Relaxed structures from a DFT study of an adatom of Li on free-standing monolayer 1T-SnS2

They can include metastable forms and reference structures, such as a clean host or a free molecule. Learned potentials proposed many of the starting structures, and made any amorphous part.

A slab (LiS72Sn36, charge +1), relaxed in r2SCAN+rVV10:
109
Lattice="21.931 0 0 -10.9655 18.9928 0 0 0 19" pbc="T T F"
S 1.825 1.078 7.34
S 5.484 1.06 7.342
S 20.099 1.056 7.337
S 3.679 4.243 7.333
S 7.317 4.228 7.348
S 14.598 4.236 7.339
S 9.132 13.686 7.347
S -7.319 16.884 7.345
S 10.943 16.87 7.348
S 9.143 1.055 7.353
S 12.797 1.055 7.363
S 16.447 1.074 7.362
S 0.016 4.217 7.356
S 10.963 4.224 7.351
S 18.258 4.213 7.36
S -1.825 7.382 7.377
S 1.83 7.393 7.381
S 5.485 7.398 7.37
S 9.137 7.391 7.359
S 12.79 7.392 7.356
S 16.45 7.386 7.367
S -3.649 10.548 7.378
S 7.304 10.548 7.377
S 10.964 10.546 7.36
S 14.622 10.549 7.364
S 0.005 10.551 7.396
S 3.655 10.554 7.397
S -5.48 13.714 7.361
S -1.82 13.712 7.381
S 1.833 13.715 7.397
S 5.481 13.714 7.39
S 12.789 13.713 7.355
S -3.652 16.88 7.355
S 0.009 16.878 7.375
S 3.663 16.882 7.381
S 7.322 16.869 7.366
Sn 3.669 -0.001 8.803
Sn 7.315 -0.001 8.812
Sn 10.961 -0.001 8.828
Sn 14.608 -0.002 8.835
Sn -1.826 3.182 8.777
Sn 1.881 3.196 8.78
Sn 5.501 3.17 8.807
Sn 9.138 3.167 8.816
Sn 12.776 3.17 8.819
Sn 16.396 3.196 8.794
Sn -3.659 6.344 8.834
Sn 0.006 6.344 8.838
Sn 3.669 6.344 8.831
Sn 7.315 6.334 8.827
Sn 10.962 6.334 8.822
Sn 14.609 6.345 8.822
Sn -5.483 9.502 8.835
Sn 9.139 9.492 8.834
Sn 12.793 9.497 8.828
Sn 7.306 12.645 8.844
Sn 10.971 12.645 8.823
Sn -7.306 12.66 8.824
Sn -3.653 12.664 8.84
Sn -9.129 15.817 8.813
Sn -5.478 15.825 8.817
Sn -1.827 15.826 8.836
Sn 5.475 15.817 8.847
Sn 9.138 15.767 8.794
Sn -10.951 18.985 8.765
Sn 7.297 18.984 8.782
Sn -1.826 9.502 8.853
Sn 1.829 9.501 8.863
Sn 5.485 9.496 8.853
Sn -0.001 12.663 8.863
Sn 3.652 12.659 8.867
Sn 1.824 15.825 8.854
S -0.027 2.09 10.28
S 3.645 2.113 10.267
S 7.307 2.108 10.28
S 10.965 2.112 10.29
S 14.632 2.121 10.287
S 18.31 2.092 10.291
S -1.827 5.251 10.283
S 1.829 5.254 10.287
S 5.484 5.267 10.288
S 9.139 5.272 10.288
S 12.794 5.275 10.287
S 16.447 5.261 10.287
S -3.658 8.435 10.309
S -0.003 8.431 10.321
S 3.657 8.433 10.319
S 7.316 8.436 10.306
S 10.969 8.439 10.295
S 14.621 8.44 10.298
S -5.486 11.61 10.301
S -1.834 11.607 10.321
S 1.826 11.607 10.334
S 5.489 11.608 10.326
S 9.145 11.609 10.3
S 12.795 11.611 10.294
S -7.314 14.78 10.286
S -3.662 14.779 10.298
S -0.004 14.78 10.32
S 3.66 14.781 10.326
S 7.329 14.783 10.3
S 10.959 14.783 10.28
S -9.152 17.95 10.26
S -5.489 17.942 10.278
S -1.833 17.942 10.293
S 1.829 17.946 10.308
S 5.503 17.954 10.289
S 9.143 17.975 10.286
Li 20.111 1.057 11.667

A slab (LiS72Sn36, charge +1), relaxed in r2SCAN+rVV10:
109
Lattice="21.931 0 0 -10.9655 18.9928 0 0 0 19" pbc="T T F"
S 1.871 1.081 7.316
S 20.061 1.083 7.313
S 10.969 16.833 7.313
S 5.5 1.062 7.364
S 9.141 1.053 7.376
S 12.79 1.056 7.374
S 16.432 1.067 7.359
S 0 4.204 7.4
S 3.67 4.232 7.363
S 7.32 4.226 7.362
S 10.967 4.222 7.367
S 14.613 4.231 7.369
S 18.262 4.236 7.371
S -1.825 7.384 7.408
S 1.822 7.383 7.398
S 5.482 7.389 7.375
S 9.14 7.386 7.366
S 12.797 7.388 7.377
S 16.451 7.393 7.396
S -0.004 10.55 7.41
S 7.309 10.548 7.372
S 10.971 10.54 7.368
S -3.653 10.552 7.414
S 3.651 10.551 7.391
S 14.628 10.55 7.395
S -5.483 13.72 7.408
S -1.831 13.715 7.411
S 1.824 13.715 7.398
S 5.485 13.72 7.382
S 9.14 13.697 7.357
S 12.8 13.698 7.37
S -7.325 16.891 7.401
S -3.661 16.879 7.399
S -0.002 16.879 7.392
S 3.659 16.883 7.383
S 7.33 16.894 7.385
Sn -0.001 0 8.618
Sn 3.691 0.02 8.821
Sn 7.325 0.002 8.849
Sn 10.966 0.001 8.847
Sn 14.607 0.003 8.839
Sn 18.24 0.02 8.811
Sn 1.863 3.187 8.819
Sn 5.507 3.18 8.826
Sn 9.146 3.169 8.834
Sn 12.787 3.169 8.836
Sn 16.425 3.18 8.83
Sn 20.07 3.186 8.822
Sn 3.664 6.342 8.848
Sn 7.317 6.336 8.834
Sn 10.966 6.331 8.836
Sn 14.616 6.336 8.849
Sn 5.484 9.496 8.845
Sn 9.138 9.489 8.835
Sn 12.795 9.489 8.849
Sn 7.306 12.649 8.838
Sn 10.966 12.634 8.829
Sn 5.475 15.823 8.849
Sn 9.137 15.786 8.81
Sn 12.794 15.787 8.821
Sn -3.662 6.342 8.864
Sn 0.001 6.34 8.871
Sn -5.482 9.496 8.873
Sn -1.827 9.5 8.882
Sn 1.828 9.5 8.868
Sn -7.304 12.65 8.863
Sn -3.652 12.661 8.882
Sn 0 12.662 8.876
Sn 3.653 12.661 8.856
Sn -5.474 15.824 8.872
Sn -1.824 15.826 8.869
Sn 1.826 15.826 8.857
S 9.189 17.967 10.247
S 0.001 2.049 10.255
S 3.652 2.109 10.291
S 7.309 2.115 10.304
S 10.966 2.113 10.307
S 14.623 2.112 10.303
S 18.28 2.104 10.29
S -1.827 5.254 10.322
S 1.833 5.257 10.316
S 5.486 5.272 10.303
S 9.137 5.276 10.301
S 12.79 5.274 10.308
S 16.445 5.268 10.316
S -3.655 8.436 10.342
S 0.005 8.436 10.343
S 3.661 8.439 10.322
S 7.313 8.44 10.306
S 10.962 8.44 10.307
S 14.616 8.439 10.326
S -5.487 11.609 10.342
S -1.825 11.608 10.348
S 1.834 11.608 10.335
S 5.489 11.609 10.315
S 9.14 11.608 10.302
S 12.785 11.609 10.315
S -7.329 14.784 10.322
S -3.657 14.778 10.343
S 0.004 14.777 10.335
S 3.662 14.776 10.322
S 7.326 14.78 10.302
S 10.962 14.779 10.29
S -1.827 17.943 10.324
S 1.833 17.941 10.316
S 5.498 17.946 10.302
S -9.191 17.97 10.254
S -5.497 17.952 10.316
Li 21.927 -0.002 11.687

A slab (LiS72Sn36, net moment 1 μB), relaxed in r2SCAN+rVV10:
109
Lattice="21.931 0 0 -10.9655 18.9928 0 0 0 19" pbc="T T F"
S 1.897 1.097 7.356
S 5.496 1.073 7.424
S 9.151 1.065 7.448
S 12.782 1.065 7.449
S 16.436 1.072 7.425
S 20.035 1.096 7.356
S 0.001 4.205 7.449
S 3.676 4.224 7.427
S 7.325 4.23 7.448
S 14.607 4.23 7.447
S 18.257 4.224 7.426
S -1.818 7.384 7.444
S 1.82 7.385 7.445
S 16.436 7.392 7.448
S -3.658 10.549 7.44
S 0.002 10.541 7.437
S 3.66 10.549 7.445
S 10.965 10.535 7.446
S 14.62 10.537 7.446
S -5.479 13.726 7.438
S -1.835 13.723 7.433
S 1.839 13.723 7.436
S 5.481 13.726 7.444
S 9.146 13.698 7.424
S 12.786 13.699 7.421
S 10.966 16.804 7.353
S -7.325 16.892 7.444
S -3.66 16.878 7.439
S 0.002 16.888 7.441
S 3.663 16.877 7.443
S 7.325 16.891 7.446
S 10.966 4.217 7.458
S 5.497 7.393 7.452
S 9.135 7.389 7.459
S 12.797 7.388 7.457
S 7.312 10.537 7.451
Sn 0.001 0 8.639
Sn 3.689 0.019 8.872
Sn 7.323 0.002 8.909
Sn 10.966 0.001 8.915
Sn 14.61 0.002 8.911
Sn 18.244 0.019 8.872
Sn 1.862 3.185 8.875
Sn 5.506 3.179 8.9
Sn 9.145 3.168 8.924
Sn 12.787 3.168 8.924
Sn 16.426 3.179 8.9
Sn 20.071 3.185 8.874
Sn -3.661 6.341 8.911
Sn 0.001 6.339 8.915
Sn 3.663 6.341 8.913
Sn 7.316 6.336 8.926
Sn 10.966 6.332 8.931
Sn 14.616 6.336 8.923
Sn -5.482 9.497 8.913
Sn -1.827 9.499 8.906
Sn 1.828 9.499 8.908
Sn 5.484 9.497 8.919
Sn 9.138 9.491 8.925
Sn 12.795 9.491 8.921
Sn 10.966 12.636 8.897
Sn -7.305 12.652 8.906
Sn -3.652 12.662 8.902
Sn 0.001 12.662 8.9
Sn 3.654 12.662 8.907
Sn 7.307 12.652 8.911
Sn -5.475 15.824 8.908
Sn -1.825 15.826 8.902
Sn 1.827 15.827 8.905
Sn 5.477 15.824 8.914
Sn 9.139 15.79 8.871
Sn 12.794 15.79 8.87
S 0.001 2.072 10.309
S 10.967 14.782 10.348
S -9.17 17.956 10.306
S 9.172 17.957 10.306
S 3.648 2.105 10.351
S 7.306 2.118 10.382
S 10.966 2.106 10.391
S 14.627 2.119 10.382
S 18.285 2.106 10.351
S -1.818 5.253 10.372
S 1.819 5.254 10.373
S 5.488 5.267 10.384
S 9.13 5.271 10.396
S 12.803 5.271 10.395
S 16.444 5.268 10.382
S 0 8.441 10.378
S 7.308 8.444 10.393
S 14.626 8.445 10.389
S -3.651 8.451 10.38
S 3.651 8.45 10.384
S 10.967 8.453 10.395
S -5.473 11.608 10.377
S -1.833 11.606 10.37
S 1.832 11.605 10.373
S 5.475 11.608 10.383
S 9.15 11.609 10.381
S 12.785 11.609 10.379
S -7.324 14.792 10.365
S -3.655 14.773 10.372
S 0 14.779 10.37
S 3.656 14.774 10.377
S 7.327 14.792 10.37
S -5.506 17.94 10.367
S -1.823 17.929 10.379
S 1.823 17.93 10.381
S 5.508 17.942 10.37
Li 0.002 -0.002 11.647

A slab (LiS72Sn36, net moment 1 μB), relaxed in r2SCAN+rVV10:
109
Lattice="21.931 0 0 -10.9655 18.9928 0 0 0 19" pbc="T T F"
S 9.136 13.682 7.35
S 9.134 1.044 7.375
S 1.821 1.054 7.386
S 5.477 1.053 7.38
S 12.791 1.054 7.381
S 16.446 1.056 7.387
S 20.098 1.054 7.389
S -0.006 4.215 7.388
S 3.679 4.233 7.357
S 7.303 4.22 7.363
S 10.965 4.221 7.365
S 14.588 4.237 7.36
S 18.272 4.217 7.39
S -1.832 7.364 7.391
S 1.821 7.379 7.378
S 5.479 7.377 7.359
S 9.135 7.382 7.357
S 12.79 7.381 7.367
S 16.446 7.383 7.385
S 7.311 10.55 7.355
S -3.664 10.552 7.387
S 0 10.55 7.38
S 3.641 10.552 7.366
S 10.961 10.55 7.361
S 14.628 10.555 7.378
S -5.485 13.709 7.385
S -1.832 13.715 7.384
S 1.822 13.709 7.376
S 5.48 13.717 7.37
S 12.791 13.717 7.378
S -7.329 16.891 7.387
S -3.654 16.885 7.383
S -0.01 16.885 7.38
S 3.667 16.891 7.383
S 7.309 16.883 7.382
S 10.961 16.883 7.383
Sn -1.832 3.182 8.825
Sn 1.875 3.193 8.82
Sn 5.495 3.166 8.838
Sn 9.134 3.165 8.836
Sn 12.773 3.167 8.84
Sn 16.392 3.194 8.822
Sn 3.662 6.34 8.835
Sn 7.309 6.331 8.826
Sn 10.957 6.332 8.83
Sn 14.606 6.342 8.842
Sn 1.825 9.497 8.841
Sn 5.48 9.493 8.826
Sn 9.134 9.49 8.823
Sn 12.789 9.494 8.838
Sn 7.302 12.643 8.827
Sn 10.967 12.644 8.833
Sn -7.31 12.658 8.848
Sn -0.004 12.659 8.846
Sn 3.648 12.656 8.836
Sn -1.831 15.824 8.849
Sn 1.821 15.823 8.846
Sn 5.472 15.814 8.847
Sn 9.134 15.765 8.814
Sn -10.954 18.981 8.82
Sn -3.655 18.99 8.846
Sn -0.008 18.99 8.846
Sn 7.289 18.981 8.82
Sn 0.002 6.338 8.856
Sn 18.266 6.34 8.86
Sn -1.83 9.497 8.855
Sn 16.445 9.499 8.851
Sn -3.657 12.661 8.853
Sn -5.483 15.825 8.853
Sn 12.797 15.815 8.853
Sn -7.302 18.991 8.854
Sn 3.639 18.99 8.854
S -0.039 2.087 10.334
S 3.661 2.111 10.313
S 7.301 2.108 10.31
S 10.967 2.107 10.311
S 14.607 2.11 10.313
S 18.305 2.087 10.334
S -1.831 5.26 10.318
S 1.832 5.28 10.312
S 5.482 5.276 10.299
S 9.132 5.285 10.299
S 12.784 5.277 10.303
S 16.436 5.28 10.316
S -3.667 8.435 10.326
S 0.009 8.434 10.321
S 3.65 8.435 10.304
S 7.314 8.435 10.293
S 10.951 8.436 10.298
S 14.62 8.436 10.314
S -5.486 11.606 10.319
S -1.829 11.612 10.32
S 1.827 11.603 10.309
S 5.482 11.609 10.299
S 9.133 11.601 10.293
S 12.786 11.611 10.309
S -7.323 14.766 10.322
S -3.652 14.768 10.321
S -0.008 14.766 10.316
S 3.661 14.762 10.313
S 7.304 14.759 10.303
S 10.963 14.76 10.308
S -9.153 17.941 10.313
S -5.486 17.948 10.322
S -1.831 17.936 10.316
S 1.824 17.944 10.319
S 5.489 17.939 10.311
S 9.133 17.973 10.33
Li 20.098 1.05 11.65

A slab (LiS72Sn36, net moment 1 μB), relaxed in r2SCAN+rVV10:
109
Lattice="21.931 0 0 -10.9655 18.9928 0 0 0 19" pbc="T T F"
S 1.856 1.089 7.343
S 20.073 1.087 7.34
S 5.509 1.071 7.4
S 9.132 1.059 7.417
S 12.795 1.057 7.413
S 16.418 1.067 7.394
S 0 4.189 7.424
S 3.673 4.234 7.404
S 7.318 4.22 7.413
S 10.962 4.223 7.413
S 14.608 4.217 7.4
S 18.257 4.231 7.392
S -1.834 7.386 7.418
S 1.836 7.387 7.426
S 5.476 7.394 7.426
S 9.142 7.391 7.42
S 12.781 7.391 7.411
S 16.452 7.394 7.408
S -3.656 10.544 7.418
S 3.655 10.543 7.432
S 7.307 10.549 7.429
S 10.961 10.531 7.414
S 14.618 10.549 7.415
S 0.002 10.55 7.426
S -5.496 13.726 7.422
S -1.822 13.721 7.423
S 1.822 13.72 7.428
S 5.493 13.723 7.432
S 9.124 13.7 7.407
S 12.799 13.701 7.402
S 10.963 16.828 7.351
S -7.33 16.876 7.425
S -3.663 16.884 7.423
S -0.001 16.873 7.422
S 3.66 16.88 7.425
S 7.325 16.872 7.428
Sn -0.001 0.001 8.647
Sn 20.066 3.185 8.848
Sn 3.688 0.02 8.853
Sn 7.321 0.001 8.884
Sn 10.964 0 8.886
Sn 14.607 0.001 8.881
Sn 18.24 0.02 8.851
Sn 1.861 3.185 8.855
Sn 5.504 3.178 8.874
Sn 9.143 3.168 8.884
Sn 12.785 3.168 8.877
Sn 16.424 3.178 8.861
Sn -0.002 6.336 8.892
Sn 3.661 6.341 8.891
Sn 7.314 6.335 8.891
Sn 10.964 6.331 8.884
Sn 14.614 6.335 8.875
Sn 18.267 6.341 8.875
Sn -5.484 9.496 8.882
Sn -1.829 9.498 8.886
Sn 1.825 9.498 8.896
Sn 5.481 9.496 8.9
Sn 9.135 9.49 8.892
Sn 12.793 9.49 8.883
Sn 7.303 12.65 8.897
Sn 10.964 12.636 8.877
Sn 14.624 12.65 8.884
Sn -3.654 12.661 8.887
Sn -0.002 12.661 8.893
Sn 3.651 12.661 8.9
Sn -5.478 15.824 8.892
Sn -1.827 15.825 8.889
Sn 1.824 15.825 8.893
Sn 5.475 15.824 8.899
Sn 9.135 15.787 8.858
Sn 12.793 15.786 8.855
S -0.003 2.053 10.288
S 3.649 2.123 10.334
S 7.307 2.11 10.349
S 14.622 2.113 10.341
S 18.277 2.125 10.326
S -1.844 5.254 10.343
S 12.787 5.271 10.347
S 16.453 5.268 10.339
S 14.62 8.448 10.349
S -7.326 14.778 10.348
S 10.965 14.792 10.335
S -5.486 17.94 10.349
S 5.482 17.943 10.349
S -9.2 17.961 10.29
S 9.196 17.962 10.29
S 10.966 2.12 10.352
S 1.835 5.253 10.351
S 5.474 5.267 10.354
S 9.147 5.271 10.355
S -3.657 8.438 10.35
S -0.005 8.446 10.361
S 3.65 8.439 10.365
S 7.311 8.448 10.364
S 10.967 8.44 10.354
S -5.492 11.602 10.355
S -1.824 11.601 10.358
S 1.816 11.602 10.365
S 5.489 11.604 10.37
S 9.133 11.603 10.359
S 12.799 11.602 10.351
S -3.659 14.781 10.359
S -0.003 14.772 10.36
S 3.655 14.784 10.367
S 7.324 14.781 10.356
S -1.838 17.934 10.356
S 1.835 17.936 10.356
Li 10.965 18.989 11.66

A slab (LiS72Sn36, charge +1), relaxed in HSE06:
109
Lattice="21.9573 0 0 -10.9787 19.0156 0 0 0 19" pbc="T T F"
S 1.877 1.083 7.343
S 20.08 1.082 7.343
S 10.978 16.848 7.345
S 5.509 1.067 7.407
S 9.154 1.058 7.433
S 12.804 1.057 7.434
S 16.447 1.065 7.409
S 0 4.203 7.431
S 3.679 4.238 7.407
S 7.332 4.234 7.422
S 10.978 4.227 7.431
S 14.624 4.231 7.419
S 18.278 4.236 7.403
S -1.827 7.389 7.429
S 1.829 7.39 7.435
S 5.493 7.399 7.433
S 9.149 7.394 7.431
S 12.805 7.393 7.426
S 16.464 7.397 7.423
S 10.976 10.549 7.42
S -3.659 10.565 7.43
S 0.002 10.564 7.437
S 3.661 10.565 7.441
S 7.317 10.56 7.435
S 14.638 10.56 7.424
S -5.493 13.739 7.43
S -1.829 13.736 7.437
S 1.833 13.735 7.443
S 5.493 13.738 7.442
S 9.146 13.711 7.41
S 12.807 13.712 7.404
S -7.338 16.914 7.432
S -3.665 16.905 7.435
S 0.001 16.904 7.441
S 3.665 16.903 7.441
S 7.336 16.913 7.438
Sn 0 0 8.619
Sn 3.695 0.021 8.839
Sn 18.263 0.021 8.841
Sn 1.865 3.189 8.837
Sn 20.092 3.189 8.836
Sn 9.149 15.806 8.841
Sn 12.808 15.805 8.838
Sn 7.332 0.002 8.879
Sn 10.978 0 8.889
Sn 14.624 0.002 8.883
Sn 5.514 3.184 8.86
Sn 9.156 3.172 8.883
Sn 12.801 3.172 8.882
Sn 16.443 3.183 8.858
Sn -3.668 6.349 8.871
Sn 0 6.347 8.883
Sn 3.668 6.349 8.879
Sn 7.325 6.343 8.883
Sn 10.979 6.338 8.883
Sn 14.632 6.343 8.876
Sn -5.489 9.508 8.876
Sn -1.829 9.511 8.881
Sn 1.829 9.511 8.889
Sn 5.489 9.508 8.89
Sn 9.148 9.5 8.883
Sn 12.809 9.5 8.876
Sn 10.978 12.649 8.859
Sn -7.314 12.665 8.872
Sn -3.657 12.676 8.882
Sn 0 12.677 8.891
Sn 3.657 12.676 8.894
Sn 7.314 12.665 8.884
Sn -5.482 15.842 8.883
Sn -1.827 15.844 8.888
Sn 1.827 15.845 8.893
Sn 5.482 15.842 8.893
S 0 2.045 10.251
S 3.65 2.108 10.298
S 7.312 2.114 10.327
S 10.978 2.113 10.338
S 14.645 2.115 10.327
S 18.307 2.109 10.298
S -1.83 5.261 10.316
S 1.828 5.26 10.319
S 5.486 5.276 10.327
S 9.148 5.281 10.335
S 12.811 5.283 10.332
S 16.471 5.278 10.321
S -3.658 8.448 10.329
S -0.002 8.446 10.336
S 3.656 8.447 10.339
S 7.319 8.451 10.339
S 10.981 8.453 10.332
S 14.64 8.453 10.329
S -5.492 11.623 10.329
S -1.832 11.619 10.336
S 1.829 11.619 10.343
S 5.491 11.624 10.342
S 9.154 11.625 10.328
S 12.806 11.625 10.322
S -7.337 14.8 10.317
S -3.665 14.791 10.337
S -0.002 14.79 10.343
S 3.664 14.793 10.346
S 7.339 14.801 10.326
S 10.98 14.8 10.299
S -9.208 17.993 10.253
S -5.509 17.969 10.32
S -1.835 17.959 10.339
S 1.833 17.96 10.342
S 5.509 17.971 10.325
S 9.209 17.994 10.254
Li 0.003 0.001 11.657

A slab (LiS72Sn36, net moment 1 μB), relaxed in HSE06:
109
Lattice="21.9573 0 0 -10.9787 19.0156 0 0 0 19" pbc="T T F"
S 9.149 1.049 7.41
S 1.829 1.056 7.399
S 5.491 1.059 7.406
S 12.807 1.058 7.407
S 16.468 1.056 7.4
S 20.128 1.057 7.395
S -0.001 4.225 7.402
S 3.695 4.246 7.381
S 7.319 4.23 7.403
S 10.979 4.23 7.404
S 14.604 4.245 7.383
S 18.299 4.225 7.403
S -1.831 7.378 7.411
S 1.831 7.394 7.407
S 5.493 7.392 7.402
S 9.149 7.394 7.403
S 12.805 7.392 7.404
S 16.465 7.394 7.409
S -3.666 10.567 7.413
S 0.005 10.567 7.412
S 3.652 10.568 7.408
S 7.323 10.561 7.401
S 10.975 10.56 7.402
S 14.644 10.567 7.41
S -5.49 13.725 7.412
S -1.83 13.733 7.415
S 1.829 13.726 7.411
S 5.49 13.731 7.405
S 9.149 13.691 7.378
S 12.807 13.73 7.406
S -7.333 16.91 7.408
S -3.654 16.906 7.412
S -0.006 16.906 7.412
S 3.674 16.911 7.408
S 7.319 16.903 7.398
S 10.979 16.903 7.398
Sn -1.83 3.185 8.821
Sn 1.884 3.2 8.817
Sn 16.416 3.199 8.821
Sn 9.149 15.783 8.814
Sn -10.964 19.006 8.817
Sn 7.305 19.007 8.815
Sn 3.67 -0.001 8.857
Sn 7.322 -0.002 8.861
Sn 10.975 -0.002 8.862
Sn 14.627 0 8.858
Sn 5.505 3.172 8.853
Sn 9.149 3.17 8.861
Sn 12.793 3.172 8.854
Sn -3.665 6.348 8.861
Sn 0.005 6.348 8.859
Sn 7.323 6.34 8.857
Sn 10.975 6.34 8.858
Sn 14.627 6.35 8.855
Sn 3.67 6.351 8.853
Sn -5.49 9.51 8.863
Sn -1.83 9.509 8.864
Sn 1.83 9.511 8.861
Sn 5.49 9.507 8.858
Sn 9.149 9.503 8.855
Sn 12.808 9.506 8.861
Sn -7.317 12.674 8.862
Sn -3.659 12.677 8.866
Sn -0.001 12.677 8.865
Sn 3.657 12.675 8.86
Sn 7.313 12.661 8.851
Sn 10.984 12.66 8.852
Sn -9.144 15.836 8.857
Sn -5.488 15.845 8.863
Sn -1.83 15.845 8.865
Sn 1.828 15.845 8.862
Sn 5.484 15.837 8.858
S -0.041 2.087 10.319
S 3.666 2.114 10.302
S 7.311 2.111 10.313
S 10.986 2.11 10.314
S 14.632 2.114 10.304
S 18.34 2.087 10.32
S -1.83 5.267 10.301
S 1.835 5.286 10.303
S 5.489 5.282 10.305
S 9.148 5.29 10.312
S 12.808 5.281 10.307
S 16.463 5.286 10.305
S -3.668 8.443 10.317
S 0.008 8.443 10.316
S 3.654 8.446 10.312
S 7.326 8.447 10.31
S 10.971 8.447 10.311
S 14.643 8.445 10.315
S -5.491 11.62 10.317
S -1.83 11.626 10.318
S 1.83 11.62 10.315
S 5.492 11.628 10.311
S 9.148 11.621 10.303
S 12.805 11.628 10.313
S -7.332 14.786 10.315
S -3.656 14.787 10.317
S -0.004 14.787 10.317
S 3.671 14.787 10.314
S 7.318 14.783 10.3
S 10.979 14.783 10.301
S -9.163 17.966 10.297
S -5.493 17.97 10.315
S -1.83 17.959 10.316
S 1.833 17.969 10.315
S 5.504 17.967 10.297
S 9.149 18.006 10.316
Li 20.135 1.053 11.622

A slab (LiS72Sn36, net moment 1 μB), relaxed in HSE06:
109
Lattice="21.9573 0 0 -10.9787 19.0156 0 0 0 19" pbc="T T F"
S 1.863 1.095 7.37
S 5.525 1.073 7.442
S 16.432 1.074 7.443
S 20.094 1.096 7.37
S 3.681 4.242 7.445
S 18.276 4.243 7.449
S 9.137 13.714 7.442
S 12.821 13.713 7.444
S 10.979 16.845 7.375
S 9.148 1.06 7.472
S 12.81 1.061 7.473
S -0.001 4.197 7.471
S 7.333 4.226 7.461
S 10.979 4.228 7.473
S 14.625 4.226 7.464
S -1.837 7.398 7.482
S 1.836 7.398 7.479
S 5.485 7.404 7.473
S 9.157 7.398 7.472
S 12.802 7.398 7.474
S 16.473 7.404 7.477
S 10.98 10.539 7.462
S -3.658 10.556 7.487
S 0 10.563 7.49
S 3.658 10.557 7.484
S 7.317 10.559 7.473
S 14.641 10.559 7.477
S -5.497 13.739 7.479
S -1.822 13.736 7.488
S 1.822 13.737 7.486
S 5.497 13.74 7.477
S -7.333 16.892 7.464
S -3.661 16.902 7.477
S 0 16.893 7.482
S 3.661 16.903 7.477
S 7.333 16.893 7.463
Sn -0.001 0.002 8.643
Sn 3.695 0.021 8.871
Sn 7.332 0.001 8.92
Sn 10.979 0 8.931
Sn 14.626 0.001 8.921
Sn 18.263 0.021 8.871
Sn 1.866 3.188 8.876
Sn 5.512 3.182 8.9
Sn 9.156 3.172 8.924
Sn 12.802 3.172 8.926
Sn 16.445 3.182 8.904
Sn 20.091 3.188 8.879
Sn -3.667 6.348 8.926
Sn 0 6.343 8.932
Sn 3.667 6.348 8.922
Sn 7.324 6.343 8.924
Sn 10.979 6.339 8.928
Sn 14.633 6.343 8.928
Sn -5.489 9.508 8.935
Sn -1.829 9.509 8.94
Sn 1.829 9.509 8.937
Sn 5.49 9.508 8.93
Sn 9.148 9.502 8.924
Sn 12.81 9.501 8.926
Sn -7.314 12.666 8.923
Sn -3.657 12.676 8.938
Sn 0 12.677 8.942
Sn 3.658 12.677 8.935
Sn 7.315 12.666 8.92
Sn 10.979 12.652 8.9
Sn -5.483 15.844 8.927
Sn -1.827 15.845 8.935
Sn 1.828 15.845 8.935
Sn 5.484 15.844 8.927
Sn 9.148 15.807 8.873
Sn 12.809 15.806 8.874
S 0 2.045 10.29
S 3.654 2.126 10.34
S 18.304 2.125 10.342
S 10.978 14.814 10.337
S -9.217 17.986 10.287
S 9.217 17.985 10.287
S 7.314 2.114 10.368
S 10.979 2.123 10.382
S 14.644 2.114 10.37
S -1.841 5.253 10.369
S 1.843 5.253 10.366
S 5.482 5.272 10.369
S 9.155 5.278 10.378
S 12.801 5.278 10.38
S 16.476 5.272 10.373
S -3.659 8.447 10.388
S 3.66 8.447 10.384
S 0.001 8.453 10.391
S 7.321 8.46 10.38
S 10.978 8.453 10.378
S 14.636 8.46 10.384
S -5.501 11.62 10.387
S -1.824 11.616 10.394
S 1.826 11.616 10.392
S 5.502 11.62 10.383
S 9.145 11.62 10.369
S 12.812 11.62 10.371
S -7.338 14.801 10.363
S -3.666 14.803 10.388
S 0.001 14.792 10.391
S 3.667 14.802 10.387
S 7.339 14.801 10.361
S -5.494 17.965 10.363
S -1.841 17.958 10.383
S 1.842 17.958 10.383
S 5.495 17.964 10.363
Li 10.982 19.001 11.63
